Relaxed structures: Fm-3m Co2FeGa(100) on P-6m2 WN(10-10)

1 cell of Co2FeGa(100) on 2 of WN(10-10), with [01-1] along [1-21-3]; the film is strained by +2.2% and +0.7% in the plane and −1.6% along its normal. The learned potential PET-MAD placed the film on the substrate, for up to three pairs of terminations. DFT then relaxed up to 6 Å on each side of the interface, with the rest of the substrate held and the rest of the film rigid, and the same atoms of each slab alone.

The interface (10 Co, 5 Fe, 5 Ga, 10 N and 10 W atoms), relaxed in r2SCAN+rVV10:
40
Lattice="2.8449 2.8878 0 -2.8449 2.8878 0 0 0 38.4" pbc="T T F"
W 0 2.885 6.871
W 0 5.773 6.871
N -1.422 4.33 7.582
N 1.423 4.33 7.582
W -1.424 2.886 9.237
W 1.421 2.886 9.237
N 0 1.445 10.081
N 0 4.333 10.081
W 0 0 11.715
W 0 2.888 11.715
N -1.422 1.444 12.537
N 1.422 1.444 12.537
W -1.422 2.888 14.182
W 1.423 2.888 14.182
N 0.001 1.444 14.947
N 0.001 4.332 14.931
W 0.001 2.89 16.592
W 0.001 5.773 16.592
N -1.388 1.444 17.367
N 1.391 1.444 17.366
Fe 0.01 1.445 19.063
Ga 0.012 4.332 19.24
Co -1.411 2.889 20.549
Co 1.434 2.888 20.549
Ga 0.011 1.444 21.932
Fe 0.011 4.332 21.963
Co -1.412 2.888 23.338
Co 1.433 2.888 23.337
Fe 0.011 1.444 24.727
Ga 0.011 4.332 24.727
Co -1.412 2.888 26.118
Co 1.433 2.888 26.118
Ga 0.011 1.444 27.509
Fe 0.011 4.332 27.509
Co -1.412 2.888 28.901
Co 1.433 2.888 28.901
Fe 0.011 1.444 30.292
Ga 0.011 4.332 30.292
Co -1.412 2.888 31.684
Co 1.433 2.888 31.684

The slab of P-6m2 WN(10-10) alone (10 N and 10 W atoms), relaxed in r2SCAN+rVV10:
20
Lattice="2.8449 2.8878 0 -2.8449 2.8878 0 0 0 24" pbc="T T F"
W 0 2.885 6.783
W 0 5.773 6.783
N -1.422 4.33 7.495
N 1.423 4.33 7.495
W -1.424 2.886 9.149
W 1.421 2.886 9.149
N 0 1.445 9.993
N 0 4.333 9.993
W 0 0 11.627
W 0 2.888 11.627
N -1.422 1.444 12.449
N 1.422 1.444 12.449
W -1.423 2.887 14.111
W 1.422 2.888 14.111
N 0 1.444 14.874
N 0 4.332 14.874
W -0.001 2.888 16.535
W 2.844 2.888 16.535
N -1.423 1.444 17.245
N 1.422 1.444 17.245

The strained slab of Fm-3m Co2FeGa(100) alone (10 Co, 5 Fe and 5 Ga atoms), relaxed in r2SCAN+rVV10:
20
Lattice="2.8449 2.8878 0 -2.8449 2.8878 0 0 0 25.6" pbc="T T F"
Ga 0.011 4.333 6.509
Fe 0.003 1.439 6.604
Co -1.414 2.888 7.842
Co 1.427 2.882 7.842
Ga 0.003 1.439 9.318
Fe 0.006 4.329 9.336
Co -1.417 2.886 10.688
Co 1.427 2.883 10.688
Fe 0.006 1.441 12.104
Ga 0.006 4.329 12.104
Co -1.417 2.885 13.496
Co 1.428 2.885 13.496
Ga 0.006 1.441 14.887
Fe 0.006 4.329 14.887
Co -1.417 2.885 16.278
Co 1.428 2.885 16.278
Fe 0.006 1.441 17.67
Ga 0.006 4.329 17.67
Co -1.417 2.885 19.061
Co 1.428 2.885 19.061

The interface (10 Co, 5 Fe, 5 Ga, 10 N and 10 W atoms), relaxed in r2SCAN+rVV10:
40
Lattice="2.8449 2.8878 0 -2.8449 2.8878 0 0 0 38.4" pbc="T T F"
W 0 2.885 6.83
W 0 5.773 6.83
N -1.422 4.33 7.541
N 1.423 4.33 7.541
W -1.424 2.886 9.195
W 1.421 2.886 9.195
N 0 1.445 10.04
N 0 4.333 10.04
W 0 0 11.674
W 0 2.888 11.674
N -1.422 1.444 12.495
N 1.422 1.444 12.495
W -1.425 2.89 14.162
W 1.419 2.89 14.164
N -0.003 1.447 14.899
N -0.003 4.335 14.899
W -0.007 2.89 16.584
W 2.841 2.89 16.583
N -1.418 1.451 17.352
N -1.419 4.329 17.352
Co 0.023 1.445 18.832
Co 0.022 4.337 18.832
Ga -1.399 2.891 20.264
Fe 1.444 2.89 20.294
Co 0.021 1.446 21.627
Co 0.024 4.336 21.627
Fe -1.398 2.891 23.053
Ga 1.446 2.89 23.061
Co 0.025 1.447 24.44
Co 0.025 4.334 24.44
Ga -1.397 2.89 25.832
Fe 1.448 2.89 25.832
Co 0.025 1.447 27.223
Co 0.025 4.334 27.223
Fe -1.397 2.89 28.614
Ga 1.448 2.89 28.614
Co 0.025 1.447 30.006
Co 0.025 4.334 30.006
Ga -1.397 2.89 31.397
Fe 1.448 2.89 31.397

The strained slab of Fm-3m Co2FeGa(100) alone (10 Co, 5 Fe and 5 Ga atoms), relaxed in r2SCAN+rVV10:
20
Lattice="2.8449 2.8878 0 -2.8449 2.8878 0 0 0 25.6" pbc="T T F"
Co 1.194 1.441 6.433
Co 1.194 4.328 6.433
Ga -0.229 2.885 7.879
Fe 2.617 2.885 7.963
Co 1.194 1.441 9.311
Co 1.194 4.329 9.311
Fe -0.228 2.885 10.712
Ga 2.616 2.885 10.724
Co 1.194 1.441 12.104
Co 1.194 4.329 12.104
Ga -0.228 2.885 13.496
Fe 2.616 2.885 13.496
Co 1.194 1.441 14.887
Co 1.194 4.329 14.887
Fe -0.228 2.885 16.278
Ga 2.616 2.885 16.278
Co 1.194 1.441 17.67
Co 1.194 4.329 17.67
Ga -0.228 2.885 19.061
Fe 2.616 2.885 19.061
